Relaxed structures from a DFT study of Mo substituting for Al at the Σ3 (111)[1-10] symmetric tilt grain boundary in CsCl-type RuAl

They can include metastable forms and reference structures, such as a clean host or a free molecule. Learned potentials proposed many of the starting structures, and made any amorphous part.

A periodic cell (Al55MoRu56), relaxed in r2SCAN with the first 20 atoms held:
112
Lattice="8.4373 0 0 4.2186 7.3069 0 0 0 24.9677" pbc="T T T"
Al 4.219 1.218 0
Al 8.437 1.218 0
Al 6.328 4.871 0
Al 10.547 4.871 0
Ru 2.109 0 1.16
Ru 6.328 0 1.16
Ru 4.219 3.653 1.16
Ru 8.437 3.653 1.16
Al 2.109 2.436 1.958
Al 6.328 2.436 1.958
Al 4.219 6.089 1.958
Al 8.437 6.089 1.958
Al 2.109 2.436 23.01
Al 6.328 2.436 23.01
Al 4.219 6.089 23.01
Al 8.437 6.089 23.01
Ru 2.109 0 23.808
Ru 6.328 0 23.808
Ru 4.219 3.653 23.808
Ru 8.437 3.653 23.808
Ru 4.218 1.218 2.607
Ru 8.437 1.215 2.615
Ru 6.325 4.872 2.616
Ru 10.549 4.872 2.615
Al 8.438 3.652 3.739
Al 4.219 3.654 3.752
Al 6.326 7.304 3.752
Al 10.549 7.304 3.752
Ru 2.106 2.436 4.482
Ru 6.332 2.436 4.482
Ru 4.219 6.088 4.489
Ru 8.438 6.084 4.482
Al 4.219 1.218 5.293
Al 8.438 1.211 5.356
Al 6.323 4.873 5.356
Al 10.552 4.873 5.356
Ru 8.438 3.653 6.22
Ru 2.127 0.009 6.253
Ru 6.312 0.009 6.253
Ru 4.219 3.635 6.253
Al 2.097 2.443 7.096
Al 6.341 2.443 7.097
Al 4.219 6.09 7.104
Al 8.438 6.075 7.097
Ru 4.219 1.218 7.98
Ru 8.438 1.221 7.978
Ru 6.33 4.871 7.977
Ru 10.546 4.871 7.977
Al 8.438 3.656 8.717
Al 4.22 3.681 8.762
Al 6.306 7.295 8.761
Al 10.57 7.295 8.762
Ru 2.091 2.448 9.77
Ru 6.348 2.448 9.771
Ru 4.22 6.091 9.827
Ru 8.438 6.067 9.771
Mo 4.219 1.22 10.488
Al 8.438 1.216 10.53
Al 6.327 4.873 10.529
Al 10.55 4.873 10.528
Ru 8.439 3.653 11.344
Ru 2.118 0.005 11.365
Ru 6.321 0.004 11.366
Ru 4.22 3.644 11.366
Al 2.112 2.437 12.441
Al 6.327 2.437 12.441
Al 8.438 6.094 12.441
Al 4.22 6.091 12.474
Ru 2.106 0 13.691
Ru 4.218 3.659 13.69
Ru 8.437 3.655 13.676
Ru 10.55 7.306 13.69
Al 4.219 1.22 14.438
Al 8.437 1.218 14.455
Al 6.326 4.874 14.455
Al 10.547 4.873 14.455
Ru 2.107 2.439 15.092
Ru 6.329 2.439 15.093
Ru 4.218 6.091 15.112
Ru 8.437 6.089 15.093
Al 2.109 0.003 16.26
Al 6.328 0.003 16.26
Al 4.218 3.657 16.26
Al 8.437 3.656 16.255
Ru 4.218 1.22 16.976
Ru 8.437 1.222 16.984
Ru 6.33 4.872 16.984
Ru 10.545 4.873 16.984
Al 2.109 2.437 17.854
Al 6.327 2.437 17.854
Al 4.218 6.091 17.855
Al 8.437 6.092 17.854
Ru 2.11 0.001 18.737
Ru 6.327 0.001 18.737
Ru 4.218 3.654 18.737
Ru 8.437 3.654 18.736
Al 4.219 1.218 19.61
Al 8.437 1.218 19.614
Al 6.328 4.871 19.614
Al 10.546 4.871 19.614
Ru 2.11 2.435 20.483
Ru 6.328 2.435 20.483
Ru 4.218 6.088 20.482
Ru 8.437 6.089 20.483
Al 4.219 3.652 21.223
Al 8.437 3.652 21.222
Al 6.328 7.306 21.223
Al 10.546 7.306 21.223
Ru 4.218 1.217 22.355
Ru 8.437 1.217 22.356
Ru 6.328 4.871 22.356
Ru 10.547 4.871 22.357

A periodic cell (Al55MoRu56), relaxed in r2SCAN with the first 20 atoms held:
112
Lattice="8.4373 0 0 4.2186 7.3069 0 0 0 24.9677" pbc="T T T"
Al 4.219 1.218 0
Al 8.437 1.218 0
Al 6.328 4.871 0
Al 10.547 4.871 0
Ru 2.109 0 1.16
Ru 6.328 0 1.16
Ru 4.219 3.653 1.16
Ru 8.437 3.653 1.16
Al 2.109 2.436 1.958
Al 6.328 2.436 1.958
Al 4.219 6.089 1.958
Al 8.437 6.089 1.958
Al 2.109 2.436 23.01
Al 6.328 2.436 23.01
Al 4.219 6.089 23.01
Al 8.437 6.089 23.01
Ru 2.109 0 23.808
Ru 6.328 0 23.808
Ru 4.219 3.653 23.808
Ru 8.437 3.653 23.808
Ru 4.22 1.216 2.611
Ru 8.436 1.216 2.611
Ru 6.328 4.871 2.615
Ru 10.547 4.872 2.611
Al 4.22 3.652 3.744
Al 8.437 3.652 3.744
Al 6.328 7.304 3.744
Al 10.547 7.305 3.741
Ru 2.11 2.434 4.474
Ru 6.328 2.433 4.484
Ru 4.218 6.088 4.484
Ru 8.439 6.088 4.484
Al 4.218 1.218 5.347
Al 8.439 1.218 5.347
Al 6.329 4.87 5.347
Al 10.547 4.868 5.347
Ru 6.329 0 6.225
Ru 4.223 3.655 6.23
Ru 8.434 3.656 6.23
Ru 6.329 7.302 6.229
Al 2.11 2.437 7.062
Al 6.329 2.437 7.112
Al 4.22 6.09 7.112
Al 8.437 6.09 7.112
Ru 4.223 1.218 7.967
Ru 8.435 1.217 7.967
Ru 6.329 4.872 7.968
Ru 10.548 4.878 7.968
Al 6.329 0.003 8.722
Al 4.225 3.659 8.728
Al 8.433 3.659 8.727
Al 6.329 7.301 8.727
Ru 2.111 2.435 9.702
Ru 6.329 2.433 9.854
Ru 4.215 6.092 9.852
Ru 8.444 6.093 9.852
Al 4.195 1.233 10.516
Al 8.462 1.232 10.515
Al 10.548 4.843 10.516
Al 6.329 4.875 10.479
Ru 2.11 0.047 11.311
Ru 6.329 0.002 11.323
Ru 4.181 3.632 11.31
Ru 8.477 3.631 11.309
Mo 2.109 2.444 12.486
Al 6.328 2.474 12.486
Al 4.248 6.075 12.484
Al 8.407 6.075 12.483
Ru 6.327 0.001 13.645
Ru 2.108 0.048 13.657
Ru 4.178 3.632 13.659
Ru 8.475 3.633 13.657
Al 4.194 1.233 14.453
Al 8.46 1.234 14.451
Al 10.545 4.844 14.453
Al 6.326 4.874 14.489
Ru 6.327 2.433 15.116
Ru 4.212 6.094 15.116
Ru 8.44 6.093 15.116
Ru 2.108 2.435 15.267
Al 6.327 0.003 16.247
Al 4.223 3.659 16.241
Al 8.431 3.659 16.24
Al 6.327 7.301 16.241
Ru 4.221 1.217 17.001
Ru 8.433 1.218 17.001
Ru 6.327 4.873 17
Ru 10.545 4.878 17.001
Al 2.108 2.437 17.906
Al 6.327 2.437 17.856
Al 4.218 6.09 17.856
Al 8.436 6.09 17.856
Ru 6.327 0 18.743
Ru 4.222 3.656 18.738
Ru 8.432 3.655 18.738
Ru 6.327 7.302 18.739
Al 4.216 1.218 19.621
Al 8.438 1.218 19.621
Al 6.327 4.87 19.621
Al 10.546 4.868 19.621
Ru 2.108 2.434 20.494
Ru 6.327 2.433 20.484
Ru 4.217 6.088 20.484
Ru 8.438 6.088 20.483
Al 4.219 3.652 21.224
Al 8.436 3.653 21.224
Al 6.327 7.304 21.224
Al 10.546 7.305 21.227
Ru 4.219 1.216 22.357
Ru 8.436 1.216 22.357
Ru 6.328 4.871 22.353
Ru 10.546 4.872 22.357

A slab (Al55MoRu56, net moment 6.9 μB), relaxed in r2SCAN with the first 20 atoms held:
112
Lattice="8.4373 0 0 4.2186 7.3069 0 0 0 36.33" pbc="T T F"
Al 2.105 2.441 15.773
Al 6.323 2.441 15.773
Al 4.214 6.095 15.773
Al 8.433 6.095 15.773
Ru 2.105 0.006 16.574
Ru 6.323 0.006 16.574
Ru 4.214 3.659 16.574
Ru 8.433 3.659 16.574
Al 4.214 1.224 17.731
Al 8.433 1.224 17.731
Al 6.323 4.877 17.731
Al 10.542 4.877 17.731
Ru 2.105 0.006 18.892
Ru 6.323 0.006 18.892
Ru 4.214 3.659 18.892
Ru 8.433 3.659 18.892
Al 2.105 2.441 19.678
Al 6.323 2.441 19.678
Al 4.214 6.095 19.678
Al 8.433 6.095 19.678
Ru 2.108 0.003 6.423
Ru 6.324 0.02 6.518
Ru 8.424 3.642 6.517
Ru 4.222 3.66 6.523
Al 4.17 1.198 7.172
Al 8.481 1.191 7.172
Al 6.332 4.927 7.173
Al 10.534 4.88 7.176
Ru 6.326 2.44 7.883
Ru 2.105 2.515 7.962
Ru 4.152 6.053 7.961
Ru 8.493 6.063 7.97
Mo 2.105 0.005 8.813
Al 6.324 0.006 8.984
Al 4.215 3.657 8.988
Al 8.432 3.663 8.984
Ru 4.203 1.218 9.748
Ru 8.443 1.218 9.746
Ru 6.323 4.889 9.748
Ru 10.543 4.877 9.766
Al 6.324 2.442 10.619
Al 2.104 2.451 10.626
Al 4.206 6.092 10.626
Al 8.44 6.091 10.627
Ru 2.104 0.006 11.473
Ru 6.324 0.018 11.478
Ru 4.224 3.654 11.478
Ru 8.422 3.654 11.477
Al 4.211 1.222 12.386
Al 8.435 1.223 12.385
Al 6.323 4.881 12.386
Al 10.542 4.878 12.386
Ru 2.105 2.439 13.237
Ru 6.323 2.442 13.243
Ru 4.217 6.097 13.237
Ru 8.43 6.097 13.237
Al 2.104 0.006 13.985
Al 6.324 0.004 13.978
Al 4.212 3.661 13.978
Al 8.435 3.661 13.978
Ru 4.214 1.224 15.112
Ru 8.432 1.224 15.112
Ru 6.324 4.877 15.113
Ru 10.542 4.877 15.114
Ru 4.214 1.224 20.354
Ru 8.432 1.224 20.354
Ru 6.324 4.877 20.354
Ru 10.542 4.877 20.354
Al 2.105 0.005 21.483
Al 6.323 0.005 21.484
Al 4.214 3.659 21.484
Al 8.433 3.659 21.484
Ru 2.105 2.441 22.214
Ru 6.323 2.441 22.214
Ru 4.214 6.095 22.214
Ru 8.433 6.095 22.214
Al 4.214 1.223 23.08
Al 8.433 1.223 23.08
Al 6.323 4.877 23.08
Al 10.542 4.877 23.08
Ru 2.105 0.006 23.98
Ru 6.323 0.006 23.98
Ru 4.214 3.659 23.98
Ru 8.433 3.659 23.98
Al 2.105 2.441 24.809
Al 6.323 2.441 24.809
Al 4.214 6.094 24.809
Al 8.433 6.094 24.809
Ru 4.214 1.222 25.696
Ru 8.433 1.222 25.696
Ru 6.323 4.876 25.696
Ru 10.542 4.876 25.696
Al 2.105 0.004 26.571
Al 6.323 0.004 26.571
Al 4.214 3.658 26.571
Al 8.433 3.658 26.571
Ru 2.105 2.439 27.387
Ru 6.323 2.439 27.387
Ru 4.214 6.093 27.387
Ru 8.433 6.093 27.387
Al 4.214 1.222 28.25
Al 8.433 1.222 28.25
Al 6.323 4.876 28.25
Al 10.542 4.876 28.25
Ru 2.105 0.004 29.177
Ru 6.323 0.004 29.177
Ru 4.214 3.658 29.177
Ru 8.433 3.658 29.177
Al 2.105 2.438 29.837
Al 6.323 2.438 29.837
Al 4.214 6.091 29.837
Al 8.433 6.091 29.837

A slab (Al55MoRu56, net moment 5.3 μB), relaxed in r2SCAN with the first 20 atoms held:
112
Lattice="8.4373 0 0 4.2186 7.3069 0 0 0 36.33" pbc="T T F"
Al 2.105 2.441 15.773
Al 6.323 2.441 15.773
Al 4.214 6.095 15.773
Al 8.433 6.095 15.773
Ru 2.105 0.006 16.574
Ru 6.323 0.006 16.574
Ru 4.214 3.659 16.574
Ru 8.433 3.659 16.574
Al 4.214 1.224 17.731
Al 8.433 1.224 17.731
Al 6.323 4.877 17.731
Al 10.542 4.877 17.731
Ru 2.105 0.006 18.892
Ru 6.323 0.006 18.892
Ru 4.214 3.659 18.892
Ru 8.433 3.659 18.892
Al 2.105 2.441 19.678
Al 6.323 2.441 19.678
Al 4.214 6.095 19.678
Al 8.433 6.095 19.678
Ru 4.355 3.74 6.405
Ru 8.29 3.741 6.403
Ru 6.324 7.151 6.404
Ru 6.324 0.006 6.611
Al 4.119 1.279 7.191
Al 8.529 1.28 7.19
Al 10.542 4.767 7.19
Mo 6.323 4.878 7.261
Ru 6.324 2.34 7.933
Ru 4.125 6.147 7.932
Ru 8.521 6.147 7.934
Ru 2.106 2.442 8.012
Al 2.105 0.032 8.915
Al 4.193 3.648 8.915
Al 8.455 3.648 8.914
Al 6.324 0.007 9.072
Ru 6.324 4.878 9.739
Ru 4.213 1.226 9.768
Ru 8.434 1.226 9.767
Ru 10.542 4.876 9.767
Al 2.105 2.442 10.632
Al 6.324 2.426 10.626
Al 4.2 6.104 10.626
Al 8.447 6.104 10.626
Ru 6.324 0.006 11.523
Ru 4.232 3.67 11.456
Ru 8.415 3.67 11.456
Ru 6.324 7.293 11.457
Al 4.206 1.229 12.381
Al 8.441 1.229 12.381
Al 6.324 4.878 12.422
Al 10.542 4.868 12.381
Ru 2.105 2.442 13.237
Ru 6.324 2.439 13.242
Ru 4.211 6.097 13.243
Ru 8.436 6.097 13.243
Al 2.105 0.007 13.97
Al 6.324 0.006 14.002
Al 4.214 3.66 13.97
Al 8.433 3.659 13.97
Ru 4.21 1.226 15.108
Ru 8.437 1.227 15.108
Ru 6.324 4.878 15.115
Ru 10.542 4.874 15.108
Ru 4.214 1.224 20.355
Ru 8.433 1.224 20.355
Ru 6.324 4.878 20.355
Ru 10.542 4.877 20.355
Al 2.105 0.005 21.484
Al 6.323 0.005 21.483
Al 4.214 3.659 21.484
Al 8.433 3.659 21.484
Ru 2.105 2.441 22.214
Ru 6.323 2.441 22.214
Ru 4.214 6.095 22.214
Ru 8.433 6.095 22.214
Al 4.214 1.224 23.081
Al 8.433 1.224 23.08
Al 6.323 4.877 23.08
Al 10.542 4.877 23.08
Ru 2.105 0.006 23.98
Ru 6.323 0.006 23.98
Ru 4.214 3.659 23.981
Ru 8.433 3.659 23.981
Al 2.105 2.441 24.809
Al 6.323 2.441 24.809
Al 4.214 6.094 24.809
Al 8.433 6.094 24.809
Ru 4.214 1.222 25.696
Ru 8.433 1.222 25.696
Ru 6.323 4.876 25.696
Ru 10.542 4.876 25.696
Al 2.105 0.004 26.571
Al 6.323 0.004 26.571
Al 4.214 3.658 26.571
Al 8.433 3.658 26.571
Ru 2.105 2.439 27.387
Ru 6.323 2.439 27.387
Ru 4.214 6.093 27.387
Ru 8.433 6.093 27.387
Al 4.214 1.222 28.251
Al 8.433 1.222 28.251
Al 6.323 4.876 28.25
Al 10.542 4.876 28.251
Ru 2.105 0.004 29.178
Ru 6.323 0.004 29.177
Ru 4.214 3.658 29.178
Ru 8.433 3.658 29.178
Al 2.105 2.438 29.837
Al 6.323 2.438 29.837
Al 4.214 6.092 29.837
Al 8.433 6.092 29.837

A slab (Al55MoRu56, net moment 9 μB), relaxed in r2SCAN with the first 20 atoms held:
112
Lattice="8.4373 0 0 4.2186 7.3069 0 0 0 36.33" pbc="T T F"
Al 2.105 2.441 15.773
Al 6.323 2.441 15.773
Al 4.214 6.095 15.773
Al 8.433 6.095 15.773
Ru 2.105 0.006 16.574
Ru 6.323 0.006 16.574
Ru 4.214 3.659 16.574
Ru 8.433 3.659 16.574
Al 4.214 1.224 17.731
Al 8.433 1.224 17.731
Al 6.323 4.877 17.731
Al 10.542 4.877 17.731
Ru 2.105 0.006 18.892
Ru 6.323 0.006 18.892
Ru 4.214 3.659 18.892
Ru 8.433 3.659 18.892
Al 2.105 2.441 19.678
Al 6.323 2.441 19.678
Al 4.214 6.095 19.678
Al 8.433 6.095 19.678
Ru 4.049 3.62 6.49
Ru 8.267 3.62 6.49
Ru 6.489 7.274 6.49
Ru 10.707 7.272 6.49
Al 4.371 1.215 7.216
Al 8.588 1.215 7.216
Al 6.168 4.869 7.216
Al 10.386 4.868 7.217
Ru 2.209 2.452 7.918
Ru 6.428 2.453 7.919
Ru 4.109 6.105 7.919
Ru 8.328 6.106 7.918
Al 2.059 0.01 8.976
Al 6.278 0.011 8.976
Al 4.26 3.664 8.976
Al 8.478 3.664 8.976
Ru 4.206 1.226 9.763
Ru 8.425 1.226 9.763
Ru 6.331 4.88 9.763
Ru 10.55 4.88 9.763
Al 2.102 2.443 10.619
Al 6.321 2.443 10.619
Al 4.217 6.097 10.619
Al 8.435 6.097 10.619
Ru 2.104 0.005 11.483
Ru 6.322 0.005 11.483
Ru 4.215 3.659 11.483
Ru 8.434 3.659 11.483
Al 4.215 1.224 12.383
Al 8.434 1.224 12.383
Al 6.322 4.877 12.383
Al 10.541 4.877 12.384
Ru 2.107 2.442 13.242
Ru 6.325 2.442 13.242
Ru 4.212 6.095 13.242
Ru 8.431 6.095 13.242
Al 2.103 0.006 13.98
Al 6.322 0.006 13.98
Al 4.216 3.659 13.98
Al 8.434 3.659 13.98
Ru 4.213 1.224 15.111
Ru 8.432 1.224 15.111
Ru 6.324 4.878 15.111
Ru 10.543 4.877 15.111
Ru 4.214 1.224 20.352
Ru 8.433 1.224 20.352
Ru 6.324 4.877 20.351
Ru 10.541 4.877 20.351
Al 2.104 0.005 21.485
Al 6.324 0.005 21.485
Al 4.214 3.659 21.485
Al 8.433 3.659 21.483
Ru 2.102 2.442 22.215
Ru 6.326 2.442 22.215
Ru 4.214 6.094 22.207
Ru 8.433 6.092 22.215
Al 4.214 1.224 23.062
Al 8.433 1.22 23.088
Al 6.321 4.878 23.088
Al 10.544 4.878 23.088
Ru 2.117 0.012 23.985
Ru 6.311 0.012 23.985
Ru 4.214 3.645 23.986
Ru 8.433 3.659 23.978
Al 2.105 2.441 24.813
Al 6.323 2.441 24.813
Al 4.214 6.096 24.777
Al 8.433 6.095 24.814
Ru 8.433 1.229 25.711
Ru 6.327 4.874 25.71
Ru 10.538 4.874 25.71
Ru 4.214 1.224 25.753
Al 2.1 0.003 26.555
Al 6.328 0.003 26.555
Al 4.214 3.664 26.556
Al 8.432 3.66 26.552
Ru 2.087 2.451 27.401
Ru 6.341 2.451 27.401
Ru 4.214 6.095 27.362
Ru 8.433 6.074 27.402
Al 8.433 1.234 28.268
Al 6.332 4.871 28.267
Al 10.533 4.871 28.268
Mo 4.214 1.223 28.356
Ru 2.096 0 29.132
Ru 6.332 0 29.132
Ru 4.214 3.668 29.132
Ru 8.432 3.659 29.198
Al 4.214 6.092 29.832
Al 2.137 2.423 29.902
Al 6.291 2.423 29.902
Al 8.433 6.132 29.903
